Relaxed structures from a DFT study of Re on Ta's site in Ta2O5 (C2/c)

They can include metastable forms and reference structures, such as a clean host or a free molecule. Learned potentials proposed many of the starting structures, and made any amorphous part.

A periodic cell (O50ReTa19, charge +2), relaxed in HSE06:
70
Lattice="6.4114 -7.3006 0.0282 -7.7548 -2.4335 5.341 -5.068 -7.3006 -5.3974" pbc="T T T"
Ta -0.859 -13.353 -4.14
Ta -3.632 -10.91 -3.97
O -5.294 -6.714 -4.023
Re -3.64 -6.08 -3.905
O -1.777 -14.932 -3.372
O -1.781 -10.068 -3.369
O 2.177 -11.981 -2.805
O -4.291 -9.467 -2.832
O -0.769 -12.421 -2.583
O -7.206 -9.999 -2.597
O -0.784 -7.562 -2.574
O -3.304 -6.941 -2.085
O -3.275 -11.819 -2.046
O 3.129 -9.42 -2.01
Ta -7.86 -8.519 -1.474
Ta -1.416 -10.906 -1.434
O 0.37 -10.27 -1.354
O -6.084 -7.833 -1.372
Ta -1.419 -6.077 -1.444
Ta -4.233 -13.289 -1.299
O -6.057 -12.735 -1.34
Ta -4.309 -8.513 -1.262
Ta 2.125 -6.077 -1.274
O 0.345 -5.384 -1.349
Ta 2.149 -10.924 -1.189
O -2.509 -14.28 -0.69
O -8.893 -11.814 -0.698
O -2.45 -9.394 -0.704
O 3.959 -6.97 -0.668
O -2.448 -4.534 -0.694
O -4.951 -10.019 -0.166
O -4.949 -5.151 -0.166
O 1.457 -7.539 -0.102
O 1.462 -2.648 -0.116
O -4.964 -14.902 0.005
O -7.835 -14.364 0.077
O -1.479 -11.922 0.095
O -7.926 -9.478 0.094
O -1.469 -7.045 0.101
O -1.459 -2.172 0.122
O -3.974 -12.54 0.649
O -3.958 -7.651 0.643
O -3.967 -2.78 0.633
O 2.481 -5.196 0.705
O -10.473 -9.945 0.755
Ta -8.471 -10.989 1.227
Ta -2.109 -8.534 1.246
Ta -8.518 -6.106 1.206
Ta -2.096 -3.674 1.245
O -6.733 -11.664 1.331
O -0.334 -9.218 1.327
O -6.747 -6.79 1.299
O -0.322 -4.349 1.348
Ta -4.94 -10.965 1.411
Ta 1.429 -8.515 1.439
Ta -4.959 -6.118 1.391
O -9.594 -7.668 1.941
O -3.132 -10.081 1.982
O -3.141 -5.198 1.999
O -5.635 -9.484 2.525
O -5.663 -4.604 2.501
O 0.774 -7.069 2.617
O -2.131 -7.551 2.789
O -8.546 -5.142 2.76
O -4.628 -6.959 3.345
O -4.635 -2.102 3.347
Ta -2.775 -10.947 3.93
Ta -2.783 -6.072 3.923
O -1.007 -10.254 4.029
Ta -5.637 -3.652 4.026

A periodic cell (O50ReTa19, charge +1, net moment 1 μB), relaxed in HSE06:
70
Lattice="6.4114 -7.3006 0.0282 -7.7548 -2.4335 5.341 -5.068 -7.3006 -5.3974" pbc="T T T"
Ta -0.76 -13.399 -4.118
Ta -3.623 -10.947 -3.988
O -5.331 -6.753 -4.03
Re -3.608 -6.069 -3.904
O -1.779 -14.935 -3.374
O -1.791 -10.07 -3.375
O 2.109 -11.951 -2.801
O -4.284 -9.478 -2.834
O -0.789 -12.421 -2.573
O -7.2 -9.999 -2.598
O -0.797 -7.555 -2.572
O -3.302 -6.932 -2.112
O -3.289 -11.821 -2.039
O 3.126 -9.413 -2.011
Ta -7.854 -8.516 -1.476
Ta -1.414 -10.912 -1.448
O -6.079 -7.826 -1.38
Ta -1.408 -6.066 -1.439
Ta -4.234 -13.299 -1.296
O -6.053 -12.745 -1.329
O 0.352 -10.251 -1.343
Ta -4.306 -8.519 -1.278
O 0.351 -5.379 -1.337
Ta 2.131 -10.941 -1.234
Ta 2.135 -6.07 -1.245
O -2.493 -14.271 -0.686
O -8.879 -11.828 -0.707
O -2.458 -9.386 -0.711
O 3.96 -6.968 -0.655
O -2.455 -4.533 -0.699
O -4.957 -10.007 -0.162
O -4.952 -5.134 -0.154
O 1.455 -7.544 -0.098
O 1.444 -2.698 -0.141
O -4.918 -14.921 0.004
O -7.841 -14.365 0.082
O -1.482 -11.907 0.097
O -7.895 -9.463 0.089
O -1.47 -7.04 0.099
O -1.461 -2.175 0.111
O -3.957 -7.636 0.638
O -3.961 -2.776 0.647
O -3.979 -12.532 0.659
O -10.43 -10.05 0.663
O 2.485 -5.199 0.701
Ta -8.535 -10.956 1.212
Ta -2.121 -8.533 1.243
Ta -8.517 -6.094 1.208
Ta -2.107 -3.671 1.244
O -6.761 -11.632 1.316
O -0.34 -9.208 1.329
O -6.746 -6.777 1.304
O -0.332 -4.349 1.346
Ta -4.978 -10.96 1.41
Ta 1.437 -8.532 1.437
Ta -4.965 -6.094 1.408
O -3.139 -10.074 1.983
O -9.561 -7.651 1.952
O -3.127 -5.202 1.997
O -5.63 -9.481 2.547
O -5.634 -4.607 2.539
O 0.778 -7.073 2.623
O -2.129 -7.554 2.788
O -8.54 -5.132 2.762
O -4.617 -6.966 3.346
O -4.63 -2.099 3.351
Ta -2.784 -10.946 3.924
Ta -2.783 -6.074 3.935
O -1.017 -10.248 4.017
Ta -5.652 -3.628 4.084

A periodic cell (O50ReTa19, net moment 2 μB), relaxed in HSE06:
70
Lattice="6.4114 -7.3006 0.0282 -7.7548 -2.4335 5.341 -5.068 -7.3006 -5.3974" pbc="T T T"
Ta -0.72 -13.426 -4.127
O -5.375 -6.728 -4.059
Ta -3.624 -10.978 -3.97
Re -3.562 -6.047 -3.899
O -1.779 -14.951 -3.377
O -1.798 -10.068 -3.375
O 2.125 -11.944 -2.801
O -4.294 -9.493 -2.825
O -0.791 -12.422 -2.576
O -7.197 -10.002 -2.601
O -0.787 -7.554 -2.574
O -3.283 -6.962 -2.066
O -3.298 -11.844 -2.018
O 3.125 -9.408 -2.003
Ta -1.437 -10.945 -1.461
Ta -7.851 -8.508 -1.475
O 0.338 -10.259 -1.352
O -6.075 -7.826 -1.378
Ta -1.428 -6.069 -1.439
Ta -4.284 -13.374 -1.261
O -6.07 -12.72 -1.342
Ta -4.298 -8.513 -1.287
O 0.343 -5.387 -1.339
Ta 2.114 -10.938 -1.239
Ta 2.126 -6.068 -1.236
O -2.457 -14.265 -0.692
O -8.874 -11.823 -0.713
O -2.46 -9.392 -0.702
O 3.957 -6.963 -0.661
O -2.456 -4.534 -0.7
O -4.936 -14.903 -0.098
O -4.959 -9.995 -0.147
O 1.457 -7.563 -0.113
O -4.954 -5.131 -0.149
O 1.449 -2.692 -0.113
O -7.877 -14.336 0.083
O -1.464 -11.897 0.109
O -7.872 -9.469 0.084
O -1.46 -7.039 0.105
O -1.463 -2.172 0.113
O -10.385 -10.053 0.65
O -3.962 -2.781 0.644
O -3.964 -12.511 0.67
O -3.956 -7.632 0.651
O 2.459 -5.205 0.689
Ta -8.543 -10.956 1.211
Ta -2.125 -8.535 1.241
Ta -8.515 -6.083 1.209
Ta -2.114 -3.668 1.242
O -6.759 -11.636 1.313
O -0.34 -9.205 1.335
O -6.742 -6.772 1.309
O -0.341 -4.352 1.335
Ta -4.981 -10.96 1.408
Ta 1.44 -8.525 1.442
Ta -4.967 -6.089 1.416
O -9.516 -7.631 1.947
O -3.134 -10.072 1.991
O -3.129 -5.2 1.992
O -5.626 -9.478 2.551
O 0.782 -7.055 2.584
O -5.626 -4.609 2.56
O -2.133 -7.552 2.786
O -8.533 -5.124 2.771
O -4.623 -6.965 3.343
O -4.63 -2.097 3.349
Ta -2.79 -10.943 3.926
Ta -2.793 -6.071 3.936
O -1.018 -10.251 4.016
Ta -5.655 -3.62 4.11

A periodic cell (O50ReTa19, charge -1, net moment 3 μB), relaxed in HSE06:
70
Lattice="6.4114 -7.3006 0.0282 -7.7548 -2.4335 5.341 -5.068 -7.3006 -5.3974" pbc="T T T"
Ta -0.704 -13.432 -4.139
O -5.385 -6.75 -4.073
Ta -3.627 -10.997 -3.949
Re -3.552 -6.072 -3.865
O -1.774 -14.951 -3.382
O -1.796 -10.071 -3.377
O 2.121 -11.893 -2.79
O -4.292 -9.484 -2.824
O -0.779 -12.432 -2.579
O -7.188 -9.998 -2.605
O -0.797 -7.55 -2.582
O -3.29 -11.843 -2.022
O 3.129 -9.387 -1.998
O -3.284 -6.961 -1.992
Ta -1.463 -10.974 -1.468
Ta -7.852 -8.502 -1.474
O -6.091 -12.674 -1.381
O 0.314 -10.261 -1.354
O -6.073 -7.825 -1.376
Ta -1.444 -6.069 -1.433
Ta 2.094 -10.931 -1.251
Ta -4.298 -8.514 -1.278
O 0.337 -5.394 -1.339
Ta -4.341 -13.446 -1.222
Ta 2.119 -6.066 -1.234
O -2.428 -14.26 -0.691
O -8.865 -11.832 -0.723
O -2.461 -9.395 -0.693
O 3.96 -6.96 -0.665
O -2.457 -4.528 -0.697
O -4.948 -14.856 -0.155
O -4.96 -9.99 -0.135
O 1.463 -7.571 -0.124
O -4.961 -5.123 -0.137
O 1.452 -2.702 -0.102
O -7.873 -14.333 0.08
O -1.456 -11.898 0.119
O -7.849 -9.469 0.079
O -1.449 -7.037 0.115
O -1.459 -2.168 0.112
O -10.338 -10.091 0.596
O -3.954 -12.497 0.672
O -3.954 -7.632 0.664
O 2.451 -5.207 0.679
O -3.955 -2.773 0.657
Ta -8.558 -10.953 1.203
Ta -2.122 -8.542 1.237
Ta -8.519 -6.087 1.208
Ta -2.125 -3.662 1.239
O -6.759 -11.635 1.305
O -0.337 -9.207 1.337
O -6.745 -6.775 1.317
O -0.348 -4.347 1.326
Ta -4.988 -10.967 1.412
Ta 1.443 -8.516 1.448
Ta -4.972 -6.084 1.42
O -3.13 -10.07 1.994
O -9.51 -7.626 1.957
O -3.128 -5.203 1.987
O -5.626 -9.475 2.551
O 0.786 -7.043 2.556
O -5.618 -4.614 2.564
O -2.13 -7.555 2.783
O -8.531 -5.125 2.772
O -4.626 -6.969 3.343
O -4.62 -2.1 3.34
Ta -2.792 -10.945 3.922
Ta -2.786 -6.067 3.928
O -1.016 -10.254 4.011
Ta -5.657 -3.623 4.127

A periodic cell (O50ReTa19, charge -2, net moment 2 μB), relaxed in HSE06:
70
Lattice="6.4114 -7.3006 0.0282 -7.7548 -2.4335 5.341 -5.068 -7.3006 -5.3974" pbc="T T T"
Ta -0.648 -13.456 -4.155
O -5.348 -6.737 -4.019
Ta -3.638 -11.023 -3.947
Re -3.448 -6.084 -3.753
O -1.765 -14.956 -3.382
O -1.804 -10.08 -3.4
O -4.327 -9.517 -2.836
O 2.171 -11.895 -2.743
O -0.77 -12.426 -2.6
O -7.19 -10.001 -2.622
O -0.826 -7.576 -2.611
O -3.284 -11.844 -2.037
O 3.142 -9.379 -1.978
O -3.368 -7.044 -1.886
Ta -1.618 -6.071 -1.607
Ta -1.468 -10.975 -1.516
Ta -7.879 -8.499 -1.48
O -6.092 -12.688 -1.368
O 0.305 -10.235 -1.382
O -6.103 -7.832 -1.373
O 0.279 -5.439 -1.365
Ta -4.364 -8.592 -1.262
Ta -4.346 -13.472 -1.163
Ta 2.077 -10.907 -1.226
Ta 2.026 -6.035 -1.219
O -2.394 -14.238 -0.71
O -8.858 -11.844 -0.727
O -2.492 -9.431 -0.695
O 3.974 -6.954 -0.651
O -2.474 -4.516 -0.703
O -4.895 -14.846 -0.092
O -5.012 -10.026 -0.119
O 1.463 -7.574 -0.115
O -4.971 -5.102 -0.123
O 1.444 -2.711 -0.101
O -7.863 -14.337 0.077
O -1.409 -11.87 0.093
O -7.841 -9.487 0.069
O -1.486 -7.041 0.06
O -1.452 -2.161 0.097
O -10.319 -10.103 0.612
O -3.925 -12.466 0.671
O -3.998 -7.652 0.678
O 2.434 -5.215 0.667
O -3.96 -2.764 0.662
Ta -8.527 -10.98 1.174
Ta -2.09 -8.47 1.154
Ta -8.461 -6.017 1.197
Ta -2.116 -3.65 1.212
O -6.737 -11.657 1.335
O -0.332 -9.209 1.331
O -6.716 -6.766 1.319
O -0.353 -4.367 1.319
Ta -4.946 -6.086 1.428
Ta -4.963 -10.954 1.468
Ta 1.436 -8.5 1.468
O -9.417 -7.557 1.869
O -3.134 -10.052 1.999
O -3.124 -5.2 1.982
O -5.641 -9.478 2.57
O 0.787 -7.051 2.582
O -5.616 -4.604 2.579
O -2.13 -7.551 2.765
O -8.495 -5.079 2.773
O -4.62 -2.101 3.347
O -4.642 -6.963 3.35
Ta -2.779 -10.897 3.912
Ta -2.781 -6.094 3.91
O -1.002 -10.225 4.036
Ta -5.656 -3.633 4.154

A periodic cell (O50ReTa19, charge -3, net moment 1 μB), relaxed in HSE06:
70
Lattice="6.4114 -7.3006 0.0282 -7.7548 -2.4335 5.341 -5.068 -7.3006 -5.3974" pbc="T T T"
Ta -0.629 -13.469 -4.155
O -5.342 -6.739 -3.979
Ta -3.644 -11.036 -3.939
Re -3.405 -6.077 -3.686
O -1.763 -14.955 -3.378
O -1.809 -10.092 -3.412
O -4.349 -9.527 -2.839
O 2.17 -11.863 -2.708
O -0.773 -12.428 -2.602
O -7.196 -10.005 -2.639
O -0.801 -7.614 -2.613
O -3.287 -11.837 -2.048
O 3.152 -9.366 -1.967
O -3.42 -7.07 -1.871
Ta -1.689 -6.079 -1.715
Ta -1.47 -10.974 -1.53
Ta -7.881 -8.509 -1.485
O -6.091 -12.699 -1.365
O 0.278 -10.211 -1.389
O -6.116 -7.836 -1.372
O 0.269 -5.431 -1.407
Ta -4.379 -8.614 -1.257
Ta 2.066 -10.879 -1.212
Ta 1.989 -6.019 -1.22
Ta -4.34 -13.48 -1.141
O -2.382 -14.232 -0.716
O -8.846 -11.862 -0.734
O -2.509 -9.438 -0.698
O -2.497 -4.508 -0.714
O 3.989 -6.955 -0.639
O -4.869 -14.832 -0.058
O -5.026 -10.043 -0.115
O 1.459 -7.569 -0.113
O -4.985 -5.081 -0.106
O 1.436 -2.711 -0.095
O -1.521 -7.053 0.032
O -7.856 -14.348 0.08
O -1.397 -11.854 0.086
O -7.823 -9.504 0.06
O -1.445 -2.162 0.087
O -10.273 -10.136 0.614
O -3.91 -12.46 0.672
O -4.017 -7.66 0.685
O 2.414 -5.213 0.656
O -3.957 -2.751 0.683
Ta -2.083 -8.443 1.12
Ta -8.514 -11.001 1.169
Ta -8.442 -5.994 1.193
Ta -2.119 -3.657 1.186
O -6.711 -11.68 1.34
O -0.329 -9.206 1.327
O -6.703 -6.761 1.317
O -0.359 -4.381 1.31
Ta -4.943 -6.077 1.436
Ta -4.955 -10.949 1.484
Ta 1.431 -8.491 1.475
O -9.397 -7.523 1.828
O -3.13 -10.055 2.004
O -3.114 -5.206 1.979
O -5.642 -9.479 2.574
O 0.784 -7.052 2.591
O -5.602 -4.602 2.599
O -2.126 -7.555 2.761
O -8.471 -5.065 2.776
O -4.644 -6.964 3.352
O -4.626 -2.096 3.356
Ta -2.775 -10.881 3.903
Ta -2.776 -6.11 3.904
O -0.993 -10.21 4.05
Ta -5.655 -3.628 4.181

A periodic cell (O50ReTa19, charge -4), relaxed in HSE06:
70
Lattice="6.4114 -7.3006 0.0282 -7.7548 -2.4335 5.341 -5.068 -7.3006 -5.3974" pbc="T T T"
Ta -0.634 -13.47 -4.154
O -5.355 -6.73 -3.963
Ta -3.655 -11.039 -3.914
Re -3.407 -6.081 -3.664
O -1.772 -14.955 -3.373
O -1.831 -10.092 -3.401
O -4.369 -9.539 -2.819
O 2.166 -11.878 -2.679
O -0.784 -12.429 -2.589
O -7.202 -10.005 -2.634
O -0.792 -7.618 -2.613
O -3.299 -11.837 -2.034
O 3.16 -9.351 -1.954
O -3.422 -7.09 -1.859
Ta -1.706 -6.082 -1.734
Ta -1.473 -10.978 -1.525
Ta -7.888 -8.511 -1.485
O -6.099 -12.699 -1.361
O 0.265 -10.209 -1.384
O -6.123 -7.831 -1.364
O 0.267 -5.42 -1.405
Ta 2.059 -10.886 -1.2
Ta -4.387 -8.609 -1.238
Ta 1.976 -6.022 -1.21
Ta -4.348 -13.49 -1.127
O -2.392 -14.235 -0.71
O -8.85 -11.87 -0.729
O -2.514 -9.44 -0.683
O -2.509 -4.501 -0.693
O 3.983 -6.952 -0.633
O -5.029 -10.04 -0.09
O 1.448 -7.569 -0.103
O -5 -5.082 -0.087
O 1.421 -2.709 -0.072
O -4.883 -14.824 -0.041
O -1.526 -7.059 0.037
O -7.859 -14.348 0.087
O -1.413 -11.857 0.092
O -7.819 -9.504 0.06
O -1.449 -2.159 0.097
O -10.258 -10.134 0.606
O -3.919 -12.463 0.689
O -4.021 -7.659 0.698
O 2.399 -5.211 0.666
O -3.966 -2.745 0.706
Ta -2.09 -8.439 1.118
Ta -8.525 -10.998 1.166
Ta -8.446 -6.001 1.208
Ta -2.125 -3.656 1.182
O -6.716 -11.687 1.339
O -0.337 -9.213 1.333
O -6.706 -6.766 1.325
O -0.372 -4.387 1.319
Ta -4.963 -10.964 1.5
Ta 1.422 -8.496 1.489
Ta -4.954 -6.066 1.457
O -9.408 -7.509 1.829
O -3.134 -10.057 2.017
O -3.114 -5.208 1.992
O -5.652 -9.484 2.586
O 0.768 -7.06 2.598
O -5.603 -4.603 2.616
O -2.13 -7.558 2.77
O -8.46 -5.06 2.791
O -4.647 -6.968 3.369
O -4.628 -2.093 3.365
Ta -2.782 -10.878 3.903
Ta -2.78 -6.113 3.905
O -0.996 -10.2 4.065
Ta -5.665 -3.628 4.213

A periodic cell (O50ReTa19, charge +2), relaxed in DD-RSH-CAM:
70
Lattice="6.4114 -7.3006 0.0282 -7.7548 -2.4335 5.341 -5.068 -7.3006 -5.3974" pbc="T T T"
Ta -0.878 -13.342 -4.148
Ta -3.627 -10.899 -3.958
O -5.298 -6.692 -4.015
Re -3.653 -6.079 -3.905
O -1.78 -14.921 -3.363
O -1.777 -10.061 -3.361
O 2.195 -11.992 -2.779
O -4.275 -9.474 -2.813
O -0.788 -12.413 -2.599
O -7.223 -9.987 -2.619
O -0.79 -7.558 -2.591
O -3.279 -11.827 -2.054
O -3.303 -6.949 -2.082
O 3.13 -9.428 -2.019
Ta -7.865 -8.526 -1.484
Ta -1.423 -6.083 -1.457
Ta -1.415 -10.91 -1.438
O 0.371 -10.303 -1.353
O -6.086 -7.87 -1.367
O 0.345 -5.417 -1.351
Ta -4.226 -13.29 -1.298
O -6.055 -12.769 -1.34
Ta -4.306 -8.514 -1.255
Ta 2.126 -6.084 -1.273
Ta 2.156 -10.926 -1.182
O -2.513 -14.29 -0.683
O -8.892 -11.821 -0.692
O -2.448 -9.405 -0.696
O 3.959 -6.978 -0.663
O -2.447 -4.538 -0.683
O -4.934 -10.01 -0.148
O 1.472 -7.529 -0.086
O -4.932 -5.141 -0.143
O 1.48 -2.633 -0.093
O -4.96 -14.892 0.028
O -7.852 -14.373 0.059
O -1.494 -11.934 0.074
O -7.948 -9.489 0.074
O -1.488 -7.055 0.079
O -1.472 -2.181 0.102
O -3.972 -12.532 0.639
O -3.961 -7.645 0.637
O -3.966 -2.771 0.625
O 2.48 -5.189 0.699
O -10.482 -9.926 0.768
Ta -8.464 -10.988 1.222
Ta -2.112 -8.527 1.234
Ta -8.522 -6.105 1.202
Ta -2.097 -3.67 1.237
O -6.727 -11.634 1.329
O -0.334 -9.184 1.325
O -6.746 -6.758 1.297
O -0.32 -4.312 1.348
Ta -4.927 -10.959 1.415
Ta 1.433 -8.508 1.443
Ta -4.956 -6.117 1.396
O -3.13 -10.071 1.987
O -9.586 -7.659 1.957
O -3.141 -5.19 2.007
O -5.62 -9.494 2.54
O -5.65 -4.615 2.518
O 0.789 -7.077 2.631
O -8.561 -5.131 2.739
O -2.147 -7.542 2.769
O -4.628 -6.968 3.339
O -4.637 -2.112 3.339
Ta -2.777 -10.95 3.922
Ta -2.783 -6.078 3.913
O -1.004 -10.29 4.025
Ta -5.63 -3.661 4.026

A periodic cell (O50ReTa19, charge +1, net moment 1 μB), relaxed in DD-RSH-CAM:
70
Lattice="6.4114 -7.3006 0.0282 -7.7548 -2.4335 5.341 -5.068 -7.3006 -5.3974" pbc="T T T"
Ta -0.762 -13.396 -4.126
Ta -3.618 -10.942 -3.983
O -5.333 -6.732 -4.027
Re -3.607 -6.069 -3.89
O -1.779 -14.925 -3.367
O -1.789 -10.064 -3.367
O 2.118 -11.965 -2.78
O -4.269 -9.492 -2.812
O -0.803 -12.412 -2.592
O -7.216 -9.989 -2.619
O -0.807 -7.547 -2.587
O -3.3 -6.942 -2.115
O -3.289 -11.829 -2.048
O 3.124 -9.422 -2.019
Ta -1.414 -10.914 -1.454
Ta -7.86 -8.52 -1.486
Ta -1.411 -6.068 -1.451
O -6.081 -7.862 -1.377
Ta -4.224 -13.296 -1.296
O -6.05 -12.781 -1.327
O 0.355 -10.285 -1.341
Ta -4.303 -8.523 -1.27
O 0.353 -5.412 -1.338
Ta 2.138 -10.947 -1.226
Ta 2.141 -6.074 -1.235
O -2.498 -14.278 -0.68
O -8.876 -11.835 -0.7
O -2.457 -9.396 -0.704
O 3.962 -6.975 -0.65
O -2.455 -4.54 -0.692
O -4.942 -9.997 -0.143
O 1.471 -7.535 -0.08
O -4.937 -5.124 -0.131
O 1.461 -2.688 -0.123
O -4.909 -14.918 0.031
O -7.856 -14.373 0.064
O -1.498 -11.918 0.076
O -7.911 -9.472 0.069
O -1.486 -7.048 0.077
O -1.476 -2.184 0.09
O -3.982 -12.525 0.649
O -3.959 -7.628 0.634
O -3.962 -2.767 0.638
O -10.431 -10.046 0.659
O 2.485 -5.192 0.695
Ta -8.541 -10.95 1.207
Ta -2.126 -8.526 1.234
Ta -8.522 -6.091 1.2
Ta -2.11 -3.666 1.234
O -6.762 -11.597 1.315
O -0.341 -9.172 1.327
O -6.747 -6.742 1.304
O -0.331 -4.314 1.344
Ta -4.975 -10.956 1.418
Ta 1.44 -8.527 1.443
Ta -4.961 -6.088 1.418
O -3.139 -10.065 1.988
O -9.56 -7.644 1.961
O -3.124 -5.193 2.005
O -5.612 -9.489 2.567
O 0.793 -7.08 2.64
O -5.617 -4.615 2.56
O -8.557 -5.122 2.741
O -2.144 -7.543 2.768
O -4.616 -6.973 3.341
O -4.631 -2.106 3.341
Ta -2.789 -10.949 3.916
Ta -2.785 -6.078 3.928
O -1.017 -10.282 4.013
Ta -5.648 -3.631 4.093

A periodic cell (O50ReTa19, net moment 2 μB), relaxed in DD-RSH-CAM:
70
Lattice="6.4114 -7.3006 0.0282 -7.7548 -2.4335 5.341 -5.068 -7.3006 -5.3974" pbc="T T T"
Ta -0.721 -13.418 -4.134
O -5.376 -6.702 -4.058
Ta -3.617 -10.972 -3.962
Re -3.559 -6.036 -3.894
O -1.776 -14.94 -3.37
O -1.795 -10.06 -3.367
O 2.136 -11.95 -2.783
O -4.278 -9.503 -2.805
O -0.806 -12.414 -2.594
O -7.212 -9.992 -2.621
O -0.802 -7.545 -2.592
O -3.287 -6.969 -2.076
O -3.3 -11.854 -2.024
O 3.122 -9.417 -2.01
Ta -1.443 -10.95 -1.468
Ta -7.857 -8.514 -1.483
O 0.339 -10.294 -1.351
O -6.076 -7.861 -1.377
Ta -1.435 -6.076 -1.448
Ta -4.278 -13.38 -1.253
O -6.069 -12.754 -1.343
Ta -4.291 -8.517 -1.28
O 0.343 -5.423 -1.338
Ta 2.12 -10.944 -1.232
Ta 2.132 -6.073 -1.228
O -2.456 -14.274 -0.685
O -8.871 -11.833 -0.706
O -2.458 -9.401 -0.695
O 3.96 -6.971 -0.653
O -2.454 -4.543 -0.693
O -4.925 -14.896 -0.081
O -4.944 -9.986 -0.128
O 1.473 -7.554 -0.093
O -4.939 -5.122 -0.129
O 1.464 -2.684 -0.094
O -7.892 -14.344 0.064
O -1.479 -11.908 0.09
O -7.887 -9.477 0.065
O -1.475 -7.048 0.085
O -1.478 -2.181 0.093
O -10.387 -10.045 0.643
O -3.958 -7.623 0.644
O -3.963 -2.772 0.637
O -3.966 -12.502 0.662
O 2.458 -5.197 0.683
Ta -8.551 -10.949 1.202
Ta -2.131 -8.529 1.233
Ta -8.522 -6.079 1.201
Ta -2.119 -3.663 1.234
O -6.759 -11.601 1.312
O -0.339 -9.17 1.335
O -6.742 -6.737 1.31
O -0.34 -4.318 1.335
Ta -4.976 -10.954 1.416
Ta -4.961 -6.083 1.425
Ta 1.446 -8.519 1.45
O -3.132 -10.063 1.997
O -9.516 -7.624 1.954
O -3.126 -5.19 1.999
O -5.611 -9.487 2.571
O 0.797 -7.063 2.604
O -5.611 -4.618 2.58
O -2.148 -7.543 2.766
O -8.55 -5.116 2.751
O -4.625 -6.974 3.337
O -4.632 -2.106 3.341
Ta -2.796 -10.949 3.918
Ta -2.798 -6.076 3.928
O -1.018 -10.287 4.015
Ta -5.648 -3.626 4.119

A periodic cell (O50ReTa19, charge -1, net moment 3 μB), relaxed in DD-RSH-CAM:
70
Lattice="6.4114 -7.3006 0.0282 -7.7548 -2.4335 5.341 -5.068 -7.3006 -5.3974" pbc="T T T"
Ta -0.705 -13.425 -4.145
O -5.39 -6.725 -4.072
Ta -3.622 -10.99 -3.942
Re -3.547 -6.065 -3.859
O -1.771 -14.942 -3.375
O -1.794 -10.062 -3.37
O 2.133 -11.897 -2.772
O -4.276 -9.494 -2.804
O -0.795 -12.422 -2.597
O -7.202 -9.989 -2.624
O -0.812 -7.542 -2.6
O -3.29 -11.85 -2.03
O 3.126 -9.396 -2.005
O -3.288 -6.969 -1.996
Ta -1.467 -10.978 -1.474
Ta -7.858 -8.508 -1.482
O -6.092 -12.707 -1.383
O 0.316 -10.294 -1.352
O -6.074 -7.859 -1.375
Ta -1.451 -6.075 -1.441
Ta -4.292 -8.517 -1.27
O 0.337 -5.429 -1.338
Ta -4.336 -13.451 -1.214
Ta 2.1 -10.938 -1.244
Ta 2.125 -6.071 -1.225
O -2.426 -14.269 -0.685
O -8.862 -11.841 -0.717
O -2.46 -9.404 -0.685
O 3.962 -6.969 -0.657
O -2.454 -4.538 -0.69
O -4.937 -14.845 -0.146
O -4.945 -9.979 -0.116
O 1.478 -7.562 -0.104
O -4.946 -5.114 -0.118
O 1.466 -2.694 -0.085
O -7.889 -14.342 0.06
O -1.471 -11.908 0.101
O -7.863 -9.479 0.06
O -1.463 -7.046 0.096
O -1.474 -2.177 0.092
O -10.336 -10.087 0.586
O -3.956 -12.487 0.664
O -3.955 -7.624 0.658
O 2.448 -5.198 0.673
O -3.956 -2.764 0.65
Ta -8.564 -10.948 1.195
Ta -2.128 -8.536 1.23
Ta -8.527 -6.084 1.2
Ta -2.13 -3.657 1.231
O -6.758 -11.6 1.305
O -0.337 -9.172 1.338
O -6.745 -6.741 1.317
O -0.347 -4.313 1.326
Ta -4.982 -10.96 1.42
Ta -4.966 -6.079 1.429
Ta 1.449 -8.511 1.457
O -3.128 -10.061 2.001
O -9.506 -7.619 1.965
O -3.126 -5.194 1.993
O -5.611 -9.484 2.57
O 0.802 -7.051 2.575
O -5.603 -4.623 2.582
O -2.145 -7.547 2.765
O -8.548 -5.116 2.752
O -4.629 -6.978 3.336
O -4.621 -2.108 3.333
Ta -2.798 -10.95 3.914
Ta -2.794 -6.073 3.921
O -1.016 -10.29 4.01
Ta -5.65 -3.629 4.135

A periodic cell (O50ReTa19, charge -2, net moment 2 μB), relaxed in DD-RSH-CAM:
70
Lattice="6.4114 -7.3006 0.0282 -7.7548 -2.4335 5.341 -5.068 -7.3006 -5.3974" pbc="T T T"
Ta -0.652 -13.453 -4.16
O -5.363 -6.723 -4.019
Ta -3.633 -11.015 -3.939
Re -3.449 -6.086 -3.751
O -1.765 -14.949 -3.372
O -1.8 -10.069 -3.392
O -4.309 -9.52 -2.814
O 2.182 -11.902 -2.726
O -0.785 -12.416 -2.618
O -7.204 -9.992 -2.641
O -0.844 -7.563 -2.629
O -3.277 -11.841 -2.047
O 3.139 -9.39 -1.989
O -3.359 -7.047 -1.891
Ta -1.616 -6.078 -1.602
Ta -1.473 -10.98 -1.521
Ta -7.881 -8.504 -1.487
O -6.097 -12.719 -1.37
O 0.307 -10.267 -1.38
O -6.103 -7.863 -1.373
O 0.283 -5.467 -1.366
Ta -4.356 -8.589 -1.256
Ta -4.346 -13.474 -1.162
Ta 2.081 -10.912 -1.22
Ta 2.029 -6.039 -1.211
O -2.396 -14.251 -0.699
O -8.857 -11.854 -0.72
O -2.488 -9.432 -0.686
O -2.475 -4.527 -0.696
O 3.981 -6.966 -0.64
O -4.882 -14.835 -0.09
O -4.991 -10.01 -0.101
O 1.479 -7.564 -0.098
O -4.956 -5.093 -0.106
O 1.458 -2.699 -0.084
O -7.879 -14.349 0.06
O -1.426 -11.882 0.074
O -7.852 -9.498 0.05
O -1.497 -7.05 0.055
O -1.469 -2.175 0.076
O -10.31 -10.103 0.595
O -3.929 -12.463 0.662
O -3.995 -7.64 0.672
O 2.421 -5.199 0.655
O -3.958 -2.757 0.656
Ta -8.533 -10.975 1.167
Ta -2.092 -8.469 1.152
Ta -8.467 -6.017 1.191
Ta -2.121 -3.646 1.208
O -6.737 -11.623 1.334
O -0.329 -9.176 1.332
O -6.717 -6.731 1.319
O -0.352 -4.331 1.32
Ta -4.944 -6.08 1.435
Ta -4.96 -10.947 1.472
Ta 1.443 -8.495 1.474
O -9.416 -7.552 1.889
O -3.136 -10.05 2.007
O -3.125 -5.193 1.988
O -5.625 -9.487 2.59
O 0.804 -7.059 2.597
O -5.599 -4.614 2.597
O -2.146 -7.544 2.75
O -8.513 -5.072 2.751
O -4.643 -6.971 3.342
O -4.619 -2.108 3.34
Ta -2.786 -10.902 3.904
Ta -2.788 -6.1 3.904
O -1.005 -10.262 4.034
Ta -5.654 -3.637 4.158
